Relaxed structures from a DFT study of EtOH adsorbed on bare CoSi2(111), ending in a Si-Co-Si trilayer

They can include metastable forms and reference structures, such as a clean host or a free molecule. Learned potentials proposed many of the starting structures, and made any amorphous part.

A slab (C2Co27H6OSi54), relaxed in r2SCAN+rVV10 with the first 27 atoms held:
90
Lattice="11.2586 0 0 -5.6293 9.7502 0 0 0 29" pbc="T T F"
Si 0 0 5
Si 3.753 0 5
Si 7.506 0 5
Si -1.876 3.25 5
Si 1.876 3.25 5
Si 5.629 3.25 5
Si -3.753 6.5 5
Si 0 6.5 5
Si 3.753 6.5 5
Co 0 2.167 5.766
Co 3.753 2.167 5.766
Co 7.506 2.167 5.766
Co -1.876 5.417 5.766
Co 1.876 5.417 5.766
Co 5.629 5.417 5.766
Co -3.753 8.667 5.766
Co 0 8.667 5.766
Co 3.753 8.667 5.766
Si 1.876 1.083 6.532
Si 5.629 1.083 6.532
Si 9.382 1.083 6.532
Si 0 4.333 6.532
Si 3.753 4.333 6.532
Si 7.506 4.333 6.532
Si -1.876 7.583 6.532
Si 1.876 7.583 6.532
Si 5.629 7.583 6.532
Si 3.771 2.168 8.043
Si 7.497 2.168 8.041
Si -1.883 5.423 8.041
Si 1.892 5.424 8.042
Si 5.633 5.413 8.031
Si -3.747 8.651 8.042
Si 0.005 8.663 8.04
Si 3.755 8.651 8.041
Si 0.004 2.165 8.05
Co 1.89 1.077 8.841
Co 9.378 1.077 8.84
Co 0.005 4.341 8.842
Co 3.769 4.337 8.838
Co 7.498 4.337 8.837
Co 5.634 7.564 8.837
Co 5.635 1.077 8.854
Co -1.87 7.581 8.854
Co 1.881 7.582 8.855
Si 5.634 3.245 9.642
Si 9.381 3.25 9.568
Si 1.887 3.251 9.571
Si -3.747 6.497 9.645
Si 0.006 6.509 9.649
Si 3.757 6.497 9.646
Si -1.864 9.742 9.645
Si 1.873 9.742 9.649
Si 5.634 9.74 9.567
Si 1.901 1.065 11.147
Si 5.639 1.075 11.148
Si 9.377 1.065 11.144
Si 3.779 4.338 11.129
Si 7.499 4.337 11.128
Si 0.011 4.359 11.145
Si 5.638 7.546 11.127
Si -1.867 7.578 11.148
Si 1.888 7.579 11.149
Co -1.865 3.249 11.84
Co 1.885 3.252 11.843
Co 5.636 9.725 11.836
Co 5.637 3.249 11.942
Co -3.748 6.49 11.947
Co 3.763 6.491 11.949
Co 0.009 6.503 11.957
Co -1.869 9.745 11.951
Co 1.886 9.744 11.956
Si 0.014 2.147 12.48
Si 3.75 2.174 12.563
Si 7.517 2.173 12.553
Si -1.875 5.403 12.566
Si 1.887 5.404 12.571
Si 5.634 5.412 12.614
Si -3.761 8.662 12.565
Si 0.005 8.668 12.609
Si 3.775 8.662 12.576
O 0.048 1.923 14.347
H -0.35 1.071 14.595
H -0.117 3.918 14.743
H 8.926 2.889 15.239
C -0.192 3.002 15.33
C -1.535 2.84 15.982
H 0.641 2.951 16.031
H 9.654 1.896 16.527
H -1.683 3.65 16.698

A slab (C2Co27H6OSi54), relaxed in r2SCAN+rVV10 with the first 27 atoms held:
90
Lattice="11.2586 0 0 -5.6293 9.7502 0 0 0 29" pbc="T T F"
Si 0 0 5
Si 3.753 0 5
Si 7.506 0 5
Si -1.876 3.25 5
Si 1.876 3.25 5
Si 5.629 3.25 5
Si -3.753 6.5 5
Si 0 6.5 5
Si 3.753 6.5 5
Co 0 2.167 5.766
Co 3.753 2.167 5.766
Co 7.506 2.167 5.766
Co -1.876 5.417 5.766
Co 1.876 5.417 5.766
Co 5.629 5.417 5.766
Co -3.753 8.667 5.766
Co 0 8.667 5.766
Co 3.753 8.667 5.766
Si 1.876 1.083 6.532
Si 5.629 1.083 6.532
Si 9.382 1.083 6.532
Si 0 4.333 6.532
Si 3.753 4.333 6.532
Si 7.506 4.333 6.532
Si -1.876 7.583 6.532
Si 1.876 7.583 6.532
Si 5.629 7.583 6.532
Si 0.015 2.174 8.043
Si 3.754 2.167 8.032
Si 7.501 2.171 8.041
Si -1.871 5.413 8.041
Si 1.879 5.401 8.041
Si 5.634 5.401 8.043
Si -3.735 8.668 8.044
Si -0.005 8.667 8.04
Si 3.76 8.662 8.052
Co 1.89 1.087 8.838
Co 5.619 1.089 8.835
Co 9.391 1.088 8.841
Co 3.756 4.319 8.839
Co 1.876 7.573 8.84
Co 5.643 7.575 8.843
Co 0.004 4.332 8.854
Co 7.512 4.329 8.852
Co -1.868 7.578 8.853
Si 0.009 0 9.58
Si 7.505 -0.001 9.558
Si 1.88 3.248 9.646
Si 5.633 3.249 9.643
Si -1.871 3.255 9.644
Si -3.737 6.491 9.643
Si 0 6.492 9.649
Si 3.756 6.492 9.585
Si -1.874 9.746 9.641
Si 1.895 1.086 11.13
Si 5.609 1.094 11.123
Si 9.39 1.092 11.149
Si 0.01 4.328 11.148
Si 3.76 4.312 11.13
Si 7.517 4.326 11.145
Si -1.862 7.576 11.147
Si 1.876 7.571 11.144
Si 5.666 7.559 11.144
Co 7.495 0.008 11.824
Co 3.756 0 11.94
Co -1.867 3.244 11.948
Co 1.886 3.241 11.947
Co 5.631 3.245 11.944
Co -3.736 6.489 11.947
Co 3.768 6.495 11.864
Co -5.622 9.737 11.858
Co 0.012 6.496 11.955
Si 3.752 8.665 12.509
Si 0.009 2.149 12.57
Si 3.758 2.163 12.611
Si 7.502 2.153 12.561
Si -1.866 5.412 12.606
Si 1.896 5.412 12.568
Si 5.627 5.413 12.569
Si -3.75 8.668 12.562
Si 0.01 8.68 12.566
H 2.412 9.109 14.347
O 3.358 8.855 14.37
H 5.675 7.542 14.803
H 3.283 6.871 15.008
C 3.633 7.827 15.403
C 5.105 7.829 15.689
H 5.442 8.811 16.023
H 3.035 8.122 16.265
H 5.315 7.097 16.47

A slab (C2Co27H6OSi54), relaxed in r2SCAN+rVV10 with the first 27 atoms held:
90
Lattice="11.2586 0 0 -5.6293 9.7502 0 0 0 29" pbc="T T F"
Si 0 0 5
Si 3.753 0 5
Si 7.506 0 5
Si -1.876 3.25 5
Si 1.876 3.25 5
Si 5.629 3.25 5
Si -3.753 6.5 5
Si 0 6.5 5
Si 3.753 6.5 5
Co 0 2.167 5.766
Co 3.753 2.167 5.766
Co 7.506 2.167 5.766
Co -1.876 5.417 5.766
Co 1.876 5.417 5.766
Co 5.629 5.417 5.766
Co -3.753 8.667 5.766
Co 0 8.667 5.766
Co 3.753 8.667 5.766
Si 1.876 1.083 6.532
Si 5.629 1.083 6.532
Si 9.382 1.083 6.532
Si 0 4.333 6.532
Si 3.753 4.333 6.532
Si 7.506 4.333 6.532
Si -1.876 7.583 6.532
Si 1.876 7.583 6.532
Si 5.629 7.583 6.532
Si 0.007 2.15 8.043
Si 7.507 2.149 8.042
Si 3.757 2.163 8.04
Si 1.893 5.419 8.042
Si 5.621 5.418 8.042
Si -3.759 8.673 8.04
Si 0.015 8.674 8.041
Si 3.755 8.667 8.031
Si -1.871 5.412 8.05
Co 9.386 1.068 8.838
Co 0.014 4.324 8.843
Co 7.503 4.324 8.84
Co -1.871 7.59 8.839
Co 1.893 7.589 8.838
Co 5.619 7.59 8.835
Co 1.884 1.079 8.856
Co 5.631 1.08 8.855
Co 3.758 4.329 8.854
Si 0.004 -0.001 9.646
Si 1.892 3.24 9.648
Si 5.627 3.242 9.646
Si 9.386 3.241 9.579
Si 0.009 6.501 9.567
Si 3.757 6.496 9.643
Si 7.504 6.501 9.559
Si 1.881 9.749 9.646
Si 3.758 0.006 9.651
Si 5.638 1.077 11.15
Si 9.391 1.061 11.13
Si 0.036 4.311 11.145
Si 3.764 4.327 11.147
Si 7.498 4.317 11.145
Si -1.868 7.597 11.143
Si 1.903 7.591 11.13
Si 5.611 7.596 11.124
Si 1.887 1.075 11.151
Co 0.013 6.493 11.837
Co 7.496 6.506 11.825
Co -1.863 3.244 11.855
Co 3.759 6.5 11.944
Co -5.627 9.747 11.947
Co 1.889 9.746 11.947
Co 1.892 3.24 11.956
Co 5.638 3.244 11.952
Co -1.868 9.743 11.96
Si -1.885 5.415 12.473
Si -0.005 2.166 12.575
Si 3.763 2.162 12.609
Si 7.526 2.167 12.571
Si 1.877 5.422 12.561
Si 5.641 5.426 12.56
Si -3.758 8.649 12.57
Si 0.014 8.65 12.565
Si 3.759 8.665 12.614
O -2.089 5.568 14.343
H -2.579 6.391 14.526
H -0.48 4.455 14.888
H -0.297 6.194 15.204
C -0.973 5.343 15.286
H -2.205 4.281 16.688
C -1.529 5.134 16.666
H -2.06 6.02 17.021
H -0.704 4.943 17.355

A slab (C2Co27H6OSi54), relaxed in r2SCAN+rVV10 with the first 27 atoms held:
90
Lattice="11.2586 0 0 -5.6293 9.7502 0 0 0 29" pbc="T T F"
Si 0 0 5
Si 3.753 0 5
Si 7.506 0 5
Si -1.876 3.25 5
Si 1.876 3.25 5
Si 5.629 3.25 5
Si -3.753 6.5 5
Si 0 6.5 5
Si 3.753 6.5 5
Co 0 2.167 5.766
Co 3.753 2.167 5.766
Co 7.506 2.167 5.766
Co -1.876 5.417 5.766
Co 1.876 5.417 5.766
Co 5.629 5.417 5.766
Co -3.753 8.667 5.766
Co 0 8.667 5.766
Co 3.753 8.667 5.766
Si 1.876 1.083 6.532
Si 5.629 1.083 6.532
Si 9.382 1.083 6.532
Si 0 4.333 6.532
Si 3.753 4.333 6.532
Si 7.506 4.333 6.532
Si -1.876 7.583 6.532
Si 1.876 7.583 6.532
Si 5.629 7.583 6.532
Si -0.01 2.168 8.042
Si 7.523 2.168 8.042
Si -1.873 5.413 8.031
Si 1.87 5.424 8.042
Si 5.645 5.423 8.041
Si -3.751 8.65 8.042
Si 0.006 8.651 8.041
Si 3.758 8.663 8.04
Si 3.758 2.165 8.05
Co 1.872 1.077 8.84
Co 5.642 1.077 8.842
Co -0.008 4.337 8.836
Co 3.758 4.341 8.842
Co 7.522 4.337 8.838
Co -1.872 7.564 8.837
Co 9.387 1.077 8.854
Co 1.882 7.582 8.855
Co 5.633 7.58 8.854
Si -1.871 3.245 9.643
Si 1.875 3.25 9.568
Si 5.639 3.25 9.57
Si -3.748 6.497 9.646
Si 0.006 6.497 9.645
Si 3.757 6.509 9.649
Si -1.873 9.74 9.567
Si 1.889 9.742 9.649
Si 5.627 9.742 9.646
Si 1.872 1.065 11.145
Si 5.655 1.065 11.146
Si 9.393 1.075 11.148
Si -0.007 4.337 11.127
Si 7.532 4.337 11.13
Si 3.763 4.358 11.145
Si -1.867 7.547 11.127
Si 1.885 7.579 11.149
Si 5.64 7.578 11.148
Co 5.636 3.249 11.842
Co 1.886 3.252 11.839
Co -1.866 9.725 11.836
Co -1.867 3.249 11.942
Co -3.742 6.49 11.949
Co 0.006 6.49 11.947
Co 3.761 6.503 11.957
Co -5.62 9.745 11.952
Co 1.884 9.743 11.956
Si 3.751 2.147 12.48
Si 0.015 2.174 12.562
Si 7.507 2.172 12.554
Si -1.87 5.412 12.614
Si 1.877 5.403 12.568
Si 5.64 5.404 12.568
Si -3.733 8.662 12.566
Si -0.01 8.662 12.575
Si 3.76 8.668 12.609
O 3.718 1.931 14.348
H 4.141 1.093 14.602
H 3.829 3.933 14.729
H 6.078 2.971 15.213
C 3.935 3.024 15.322
C 5.288 2.906 15.963
H 3.11 2.954 16.03
H 5.39 1.969 16.516
H 5.419 3.726 16.671

A slab (C2Co27H6OSi54), relaxed in r2SCAN+rVV10 with the first 27 atoms held:
90
Lattice="11.2586 0 0 -5.6293 9.7502 0 0 0 29" pbc="T T F"
Si 0 0 5
Si 3.753 0 5
Si 7.506 0 5
Si -1.876 3.25 5
Si 1.876 3.25 5
Si 5.629 3.25 5
Si -3.753 6.5 5
Si 0 6.5 5
Si 3.753 6.5 5
Co 0 2.167 5.766
Co 3.753 2.167 5.766
Co 7.506 2.167 5.766
Co -1.876 5.417 5.766
Co 1.876 5.417 5.766
Co 5.629 5.417 5.766
Co -3.753 8.667 5.766
Co 0 8.667 5.766
Co 3.753 8.667 5.766
Si 1.876 1.083 6.532
Si 5.629 1.083 6.532
Si 9.382 1.083 6.532
Si 0 4.333 6.532
Si 3.753 4.333 6.532
Si 7.506 4.333 6.532
Si -1.876 7.583 6.532
Si 1.876 7.583 6.532
Si 5.629 7.583 6.532
Si -0.006 2.172 8.04
Si 3.767 2.174 8.042
Si 7.508 2.165 8.031
Si -1.869 5.4 8.043
Si 1.881 5.414 8.04
Si 5.63 5.4 8.042
Si 0.017 8.669 8.042
Si 3.744 8.669 8.041
Si -3.747 8.663 8.05
Co 1.882 1.09 8.84
Co 5.646 1.087 8.838
Co 9.372 1.089 8.835
Co 7.51 4.317 8.838
Co -1.862 7.575 8.844
Co 5.627 7.575 8.84
Co 0.007 4.33 8.855
Co 3.755 4.331 8.854
Co 1.881 7.579 8.854
Si 3.762 0.001 9.569
Si 11.256 0 9.565
Si -1.871 3.248 9.645
Si 5.633 3.248 9.644
Si 1.882 3.256 9.649
Si 0.016 6.49 9.649
Si 3.75 6.493 9.645
Si 7.509 6.491 9.571
Si 1.881 9.746 9.645
Si 1.884 1.097 11.145
Si 5.656 1.088 11.13
Si 9.366 1.093 11.125
Si 0.011 4.325 11.149
Si 3.762 4.329 11.147
Si 7.515 4.308 11.129
Si -1.84 7.561 11.146
Si 1.887 7.577 11.148
Si 5.622 7.57 11.146
Co 11.252 0.006 11.833
Co -3.738 6.492 11.843
Co -1.865 9.741 11.841
Co 7.512 0 11.947
Co -1.873 3.245 11.947
Co 5.642 3.244 11.944
Co 1.884 3.245 11.956
Co 0.015 6.49 11.957
Co 3.762 6.495 11.952
Si -3.763 8.664 12.48
Si -0.003 2.149 12.574
Si 3.765 2.154 12.555
Si 7.512 2.164 12.614
Si -1.881 5.413 12.57
Si 1.888 5.412 12.609
Si 5.649 5.415 12.565
Si 0.001 8.671 12.566
Si 3.766 8.676 12.564
O -3.965 8.748 14.348
H -4.482 9.532 14.601
H -2.171 7.852 14.729
H 3.738 0.531 15.213
C -2.908 8.395 15.322
H -3.377 7.713 16.03
C -2.34 9.628 15.963
H 2.526 0.431 16.515
H -1.562 9.335 16.671

A slab (C2Co27H6OSi54), relaxed in rev-vdW-DF2 with the first 27 atoms held:
90
Lattice="11.3464 0 0 -5.6732 9.8263 0 0 0 29.2262" pbc="T T F"
Si 0 0 5.039
Si 3.782 0 5.039
Si 7.564 0 5.039
Si -1.891 3.275 5.039
Si 1.891 3.275 5.039
Si 5.673 3.275 5.039
Si -3.782 6.551 5.039
Si 0 6.551 5.039
Si 3.782 6.551 5.039
Co 0 2.184 5.811
Co 3.782 2.184 5.811
Co 7.565 2.184 5.811
Co -1.891 5.459 5.811
Co 1.891 5.459 5.811
Co 5.673 5.459 5.811
Co -3.782 8.735 5.811
Co 0 8.735 5.811
Co 3.782 8.735 5.811
Si 1.891 1.091 6.583
Si 5.673 1.091 6.583
Si 9.455 1.091 6.583
Si 0 4.367 6.583
Si 3.782 4.367 6.583
Si 7.564 4.367 6.583
Si -1.891 7.642 6.583
Si 1.891 7.642 6.583
Si 5.673 7.642 6.583
Si -0.007 2.189 8.103
Si 3.797 2.19 8.104
Si 7.565 2.182 8.091
Si -1.885 5.441 8.104
Si 5.674 5.442 8.104
Si 1.895 5.457 8.103
Si -3.776 8.731 8.116
Si 0.017 8.738 8.103
Si 3.773 8.738 8.103
Co 1.897 1.099 8.91
Co 5.689 1.097 8.911
Co 9.443 1.099 8.908
Co 7.568 4.35 8.91
Co 0.006 4.363 8.928
Co 3.785 4.365 8.926
Co -1.875 7.633 8.912
Co 1.896 7.64 8.927
Co 5.669 7.633 8.91
Si 3.791 0 9.662
Si 11.344 0.001 9.65
Si -1.887 3.274 9.734
Si 1.896 3.282 9.734
Si 5.677 3.273 9.732
Si -3.778 6.542 9.659
Si 0.017 6.541 9.735
Si 3.779 6.543 9.732
Si 1.894 9.823 9.734
Si 1.898 1.107 11.233
Si 5.694 1.095 11.223
Si 9.437 1.104 11.219
Si 7.573 4.346 11.223
Si 0.01 4.36 11.243
Si 3.791 4.363 11.24
Si -1.85 7.619 11.23
Si 1.901 7.638 11.242
Si 5.664 7.63 11.234
Co 11.337 0.007 11.936
Co -3.767 6.548 11.95
Co 5.684 3.271 12.049
Co -1.885 9.814 11.954
Co 7.567 0 12.053
Co -1.888 3.274 12.053
Co 1.898 3.272 12.057
Co 0.018 6.541 12.06
Co 3.789 6.546 12.054
Si -3.794 8.734 12.603
Si -0.003 2.167 12.71
Si 3.792 2.17 12.693
Si 7.569 2.182 12.747
Si -1.896 5.462 12.711
Si 1.903 5.454 12.748
Si 5.692 5.461 12.703
Si -0.004 8.739 12.709
Si 3.794 8.744 12.701
O -4.075 8.837 14.516
H -4.693 9.584 14.693
H -2.151 8.285 14.967
H 3.354 0.926 15.373
C -2.999 8.708 15.526
C 3.003 0.219 16.14
H -3.358 7.971 16.257
H 2.132 0.65 16.657
H 3.805 0.091 16.882

A slab (C2Co27H6OSi54), relaxed in vdW-DF2 with the first 27 atoms held:
90
Lattice="11.6053 0 0 -5.8027 10.0505 0 0 0 29.8932" pbc="T T F"
Si 0 0 5.154
Si 3.869 0 5.154
Si 7.737 0 5.154
Si -1.934 3.35 5.154
Si 1.934 3.35 5.154
Si 5.802 3.35 5.154
Si -3.869 6.7 5.154
Si 0 6.7 5.154
Si 3.869 6.7 5.154
Co 0 2.234 5.944
Co 3.869 2.234 5.944
Co 7.737 2.234 5.944
Co -1.934 5.584 5.944
Co 1.934 5.584 5.944
Co 5.802 5.584 5.944
Co -3.869 8.934 5.944
Co 0 8.934 5.944
Co 3.869 8.934 5.944
Si 1.934 1.116 6.733
Si 5.802 1.116 6.733
Si 9.671 1.116 6.733
Si 0 4.466 6.733
Si 3.869 4.466 6.733
Si 7.737 4.466 6.733
Si -1.934 7.817 6.733
Si 1.934 7.817 6.733
Si 5.802 7.817 6.733
Si -0.005 2.234 8.283
Si 3.886 2.236 8.283
Si 7.738 2.231 8.271
Si -1.929 5.567 8.283
Si 1.939 5.58 8.284
Si 5.809 5.567 8.284
Si -3.859 8.929 8.301
Si 0.017 8.938 8.282
Si 3.865 8.937 8.284
Co 1.943 1.122 9.115
Co 5.817 1.119 9.121
Co 9.662 1.122 9.118
Co 0.004 4.461 9.134
Co 3.875 4.463 9.132
Co 7.742 4.451 9.12
Co -1.916 7.807 9.115
Co 1.94 7.816 9.133
Co 5.802 7.808 9.116
Si 0.001 -0.001 9.897
Si -3.862 6.694 9.908
Si -1.926 10.048 9.914
Si -1.931 3.346 9.975
Si 5.81 3.346 9.972
Si 1.941 3.355 9.968
Si 0.016 6.691 9.971
Si 3.868 6.693 9.965
Si 1.938 10.049 9.976
Si 1.947 1.134 11.496
Si 5.818 1.112 11.496
Si 9.662 1.121 11.492
Si 0.012 4.457 11.509
Si 3.882 4.459 11.507
Si 7.748 4.45 11.495
Si -1.886 7.789 11.489
Si 1.948 7.811 11.508
Si 5.796 7.799 11.501
Co 0.004 0 12.237
Co -1.927 3.346 12.336
Co 1.945 3.348 12.331
Co 5.816 3.342 12.332
Co -3.848 6.703 12.252
Co 0.024 6.687 12.336
Co 3.878 6.691 12.328
Co -1.933 10.03 12.261
Co 1.939 10.047 12.337
Si -3.881 8.933 12.944
Si 0.004 2.219 13.033
Si 3.875 2.22 13.025
Si -1.934 5.587 13.038
Si 5.821 5.588 13.032
Si -0.005 8.932 13.04
Si 3.883 8.937 13.028
Si 7.744 2.23 13.065
Si 1.947 5.577 13.068
O -4.176 8.977 15.079
H -4.762 9.722 15.317
H -2.321 8.234 15.552
H 3.647 0.682 15.792
C -3.085 8.797 16.088
C 3.239 0.08 16.605
H -3.5 8.174 16.88
H 2.449 0.646 17.105
H -1.769 9.95 17.333
